Relaxed structures: F-43m BeTe(110) on Pnma LaInO3(100)

2 cells of BeTe(110) on 1 of LaInO3(100), with [001] along [001]; the film is strained by +3.0% and +1.4% in the plane and −0.7% along its normal. The learned potential PET-MAD placed the film on the substrate, for up to three pairs of terminations. DFT then relaxed up to 6 Å on each side of the interface, with the rest of the substrate held and the rest of the film rigid, and the same atoms of each slab alone.

The interface (20 Be, 14 In, 14 La, 42 O and 20 Te atoms), relaxed in r2SCAN+rVV10:
110
Lattice="5.7234 0 0 0 8.2268 0 0 0 53.76" pbc="T T F"
O 3.78 0.142 7.353
O 3.778 3.973 7.352
O 0.653 2.057 7.946
La 3.011 6.172 8.012
In 5.638 0.11 8.294
In 5.637 4.004 8.293
La 2.931 2.059 8.417
O 5.314 6.168 8.387
O 1.694 4.598 9.36
O 1.693 7.744 9.36
O 4.659 0.428 10.147
O 4.656 3.676 10.143
La 0.122 6.171 10.84
O 2.215 2.056 10.879
In 2.838 0.021 11.178
In 2.838 4.093 11.179
O 3.464 6.17 11.349
La 5.637 2.055 11.554
O 1.121 4.61 12.379
O 1.121 7.731 12.379
O 3.982 0.496 12.991
O 3.982 3.617 12.991
O 0.654 2.057 13.9
La 2.772 6.17 13.852
In 0 0 14.17
In 0 4.113 14.17
O 5.069 6.17 14.441
La 2.951 2.057 14.489
O 1.741 4.61 15.349
O 1.741 7.731 15.349
O 4.603 0.496 15.961
O 4.603 3.617 15.961
La 0.089 6.17 16.823
O 2.208 2.057 16.87
In 2.862 0 17.141
In 2.862 4.113 17.141
O 3.516 6.17 17.411
La 5.634 2.057 17.459
O 1.121 4.61 18.32
O 1.121 7.731 18.32
O 3.982 0.496 18.932
O 3.982 3.617 18.932
O 0.654 2.057 19.84
La 2.772 6.17 19.793
In 0 0 20.111
In 0 4.113 20.111
La 2.951 2.057 20.429
O 5.069 6.17 20.381
O 1.741 4.61 21.29
O 1.741 7.731 21.29
O 4.603 0.524 21.874
O 4.607 3.599 21.864
La 0.098 6.141 22.921
O 2.288 2.055 22.952
In 2.9 4.137 23.01
In 2.889 8.217 23.009
O 3.473 6.182 23.242
La 5.647 2.063 23.378
O 1.243 4.484 24.291
O 1.218 7.808 24.28
O 4.094 3.664 24.765
O 4.036 0.434 24.854
O 5.217 6.131 25.603
La 2.847 6.241 25.609
O 0.473 2.041 25.745
La 2.751 2.117 25.881
In 0.019 4.165 26.144
In 0.003 8.149 26.124
O 1.976 4.506 27.07
O 1.922 8.171 27.08
Be 2.621 4.558 28.422
Be 2.424 0.007 28.472
Te 4.45 2.973 28.521
Te 4.423 6.997 28.597
Te 1.423 0.803 30.53
Be 0.057 2.898 30.539
Te 1.45 4.929 30.542
Be 0.034 6.985 30.598
Be 2.911 0.786 32.487
Te 4.311 2.843 32.491
Be 2.912 4.896 32.498
Te 4.296 6.954 32.525
Te 1.452 0.791 34.471
Be 0.042 2.846 34.473
Te 1.452 4.904 34.471
Be 0.042 6.959 34.473
Be 2.904 0.789 36.455
Te 4.314 2.847 36.453
Be 2.904 4.902 36.455
Te 4.314 6.961 36.453
Te 1.452 0.791 38.436
Be 0.042 2.846 38.437
Te 1.452 4.904 38.436
Be 0.042 6.959 38.437
Be 2.904 0.789 40.419
Te 4.314 2.847 40.418
Be 2.904 4.902 40.419
Te 4.314 6.961 40.418
Te 1.462 0.792 42.394
Be 0.054 2.848 42.377
Te 1.462 4.905 42.394
Be 0.054 6.962 42.377
Be 2.895 0.793 44.419
Te 4.306 2.849 44.359
Be 2.895 4.907 44.419
Te 4.306 6.963 44.359
Be 0.45 2.847 45.85
Be 0.45 6.961 45.85
Te 1.542 0.79 46.457
Te 1.542 4.903 46.457

The strained slab of F-43m BeTe(110) alone (20 Be and 20 Te atoms), relaxed in r2SCAN+rVV10:
40
Lattice="5.7234 0 0 0 8.2268 0 0 0 32" pbc="T T F"
Te 4.395 2.839 6.988
Te 4.395 6.953 6.988
Be 3.303 0.782 7.601
Be 3.304 4.895 7.602
Be 0.028 2.843 9.024
Be 0.028 6.957 9.024
Te 1.437 0.785 9.084
Te 1.437 4.899 9.085
Te 4.317 2.838 11.049
Te 4.317 6.952 11.049
Be 2.904 0.783 11.064
Be 2.905 4.896 11.064
Te 1.446 0.778 13.027
Be 0.036 2.833 13.028
Te 1.446 4.891 13.027
Be 0.036 6.946 13.028
Be 2.898 0.776 15.01
Te 4.308 2.835 15.009
Be 2.898 4.89 15.01
Te 4.308 6.948 15.009
Te 1.446 0.778 16.991
Be 0.036 2.833 16.992
Te 1.446 4.891 16.991
Be 0.036 6.946 16.992
Be 2.898 0.776 18.974
Te 4.308 2.835 18.973
Be 2.898 4.89 18.974
Te 4.308 6.948 18.973
Te 1.456 0.779 20.949
Be 0.048 2.836 20.932
Te 1.456 4.892 20.949
Be 0.048 6.949 20.932
Te 4.3 2.837 22.914
Te 4.3 6.95 22.914
Be 2.889 0.781 22.974
Be 2.889 4.894 22.974
Be 0.444 2.835 24.405
Be 0.444 6.948 24.405
Te 1.535 0.777 25.012
Te 1.535 4.891 25.012
